Relaxed structures: P63/mmc Tc(0001) on Pnma TiSi(001)

7 cells of Tc(0001) on 2 of TiSi(001), with [1-540] along [010]; the film is strained by +3.8% and +0.3% in the plane and −1.1% along its normal. The learned potential PET-MAD placed the film on the substrate, for up to three pairs of terminations. DFT then relaxed up to 6 Å on each side of the interface, with the rest of the substrate held and the rest of the film rigid, and the same atoms of each slab alone.

The interface (Si20Tc42Ti20), relaxed in r2SCAN+rVV10:
82
Lattice="-7.2539 0 0 -3.6269 -6.4998 0 0 0 38.4" pbc="T T F"
Si -8.162 -6.284 7.428
Si -4.535 -6.284 7.428
Ti -6.35 -4.592 7.526
Ti -2.723 -4.592 7.526
Si -8.163 -2.946 8.353
Si -4.536 -2.946 8.353
Ti -6.349 -1.117 8.588
Ti -2.722 -1.117 8.588
Ti -8.162 -5.337 9.876
Ti -4.535 -5.337 9.876
Si -6.348 -3.519 9.911
Si -2.721 -3.519 9.911
Ti -8.161 -2.097 11.036
Ti -4.534 -2.097 11.036
Si -6.348 -0.286 10.987
Si -2.721 -0.286 10.987
Ti -6.347 -4.393 12.323
Ti -2.72 -4.393 12.323
Si -8.161 -6.214 12.406
Si -4.534 -6.214 12.406
Si -8.161 -2.964 13.456
Si -4.534 -2.964 13.456
Ti -2.72 -1.156 13.523
Ti -6.346 -1.148 13.532
Ti -4.527 -5.351 14.795
Ti -8.166 -5.343 14.81
Si -6.346 -3.53 14.902
Si -2.721 -3.538 14.931
Si -6.328 -0.293 15.93
Si -2.736 -0.288 15.884
Ti -8.163 -2.131 16.083
Ti -4.533 -2.12 16.061
Si -4.543 -6.218 17.256
Ti -6.352 -4.361 17.339
Si -8.143 -6.206 17.377
Ti -2.719 -4.426 17.407
Ti -2.677 -1.181 18.411
Ti -6.371 -1.135 18.513
Si -4.52 -3.019 18.563
Si -8.16 -3.105 18.705
Tc -4.901 -5.418 19.451
Tc -7.843 -5.412 19.687
Tc -2.839 -3.638 20.314
Tc -6.198 -3.265 20.357
Tc -1.216 -1.454 20.53
Tc -4.161 -1.356 20.497
Tc -10.117 -6.211 20.683
Tc -5.737 -5.669 21.984
Tc -7.936 -3.854 22.194
Tc -8.254 -6.426 22.534
Tc -5.134 -2.899 22.517
Tc -2.675 -2.022 22.554
Tc -3.271 -4.791 22.687
Tc -7.22 -1.161 22.678
Tc -7.263 -5.285 24.587
Tc -1.626 -0.6 24.593
Tc -9.855 -6.236 24.706
Tc -4.766 -4.407 24.682
Tc -2.073 -3.454 24.654
Tc -6.803 -2.55 24.717
Tc -4.215 -1.585 24.694
Tc -5.707 -5.644 26.773
Tc -3.116 -4.715 26.773
Tc -7.779 -3.787 26.773
Tc -5.189 -2.858 26.773
Tc -2.598 -1.929 26.773
Tc -7.261 -1.001 26.773
Tc -4.671 -0.072 26.773
Tc -9.881 -6.239 28.953
Tc -7.29 -5.311 28.953
Tc -4.7 -4.382 28.953
Tc -2.109 -3.454 28.953
Tc -6.772 -2.525 28.953
Tc -4.181 -1.597 28.953
Tc -1.591 -0.668 28.953
Tc -5.699 -5.64 31.007
Tc -3.108 -4.712 31.007
Tc -7.771 -3.783 31.007
Tc -5.181 -2.855 31.007
Tc -2.59 -1.926 31.007
Tc -7.253 -0.998 31.007
Tc -4.662 -0.069 31.007

The strained slab of P63/mmc Tc(0001) alone (Tc42), relaxed in r2SCAN+rVV10:
42
Lattice="-7.2539 0 0 -3.6269 -6.4998 0 0 0 24" pbc="T T F"
Tc -10.02 -6.291 6.71
Tc -7.429 -5.362 6.71
Tc -4.839 -4.434 6.71
Tc -2.248 -3.505 6.71
Tc -6.911 -2.577 6.71
Tc -4.321 -1.648 6.71
Tc -1.73 -0.72 6.71
Tc -5.86 -5.681 8.712
Tc -3.27 -4.753 8.712
Tc -7.933 -3.824 8.712
Tc -5.342 -2.896 8.712
Tc -2.752 -1.967 8.712
Tc -7.415 -1.039 8.712
Tc -4.824 -0.11 8.712
Tc -10.06 -6.263 10.985
Tc -7.469 -5.334 10.985
Tc -4.878 -4.405 10.985
Tc -2.288 -3.477 10.985
Tc -6.951 -2.549 10.985
Tc -4.36 -1.62 10.985
Tc -1.769 -0.691 10.985
Tc -5.876 -5.662 13.063
Tc -3.285 -4.733 13.063
Tc -7.948 -3.804 13.063
Tc -5.357 -2.876 13.063
Tc -2.767 -1.947 13.063
Tc -7.43 -1.019 13.063
Tc -4.839 -0.09 13.063
Tc -10.05 -6.257 15.243
Tc -7.459 -5.329 15.243
Tc -4.868 -4.4 15.243
Tc -2.277 -3.472 15.243
Tc -6.941 -2.543 15.243
Tc -4.35 -1.615 15.243
Tc -1.759 -0.686 15.243
Tc -5.867 -5.658 17.297
Tc -3.276 -4.73 17.297
Tc -7.94 -3.801 17.297
Tc -5.349 -2.873 17.297
Tc -2.758 -1.944 17.297
Tc -7.422 -1.016 17.297
Tc -4.831 -0.087 17.297
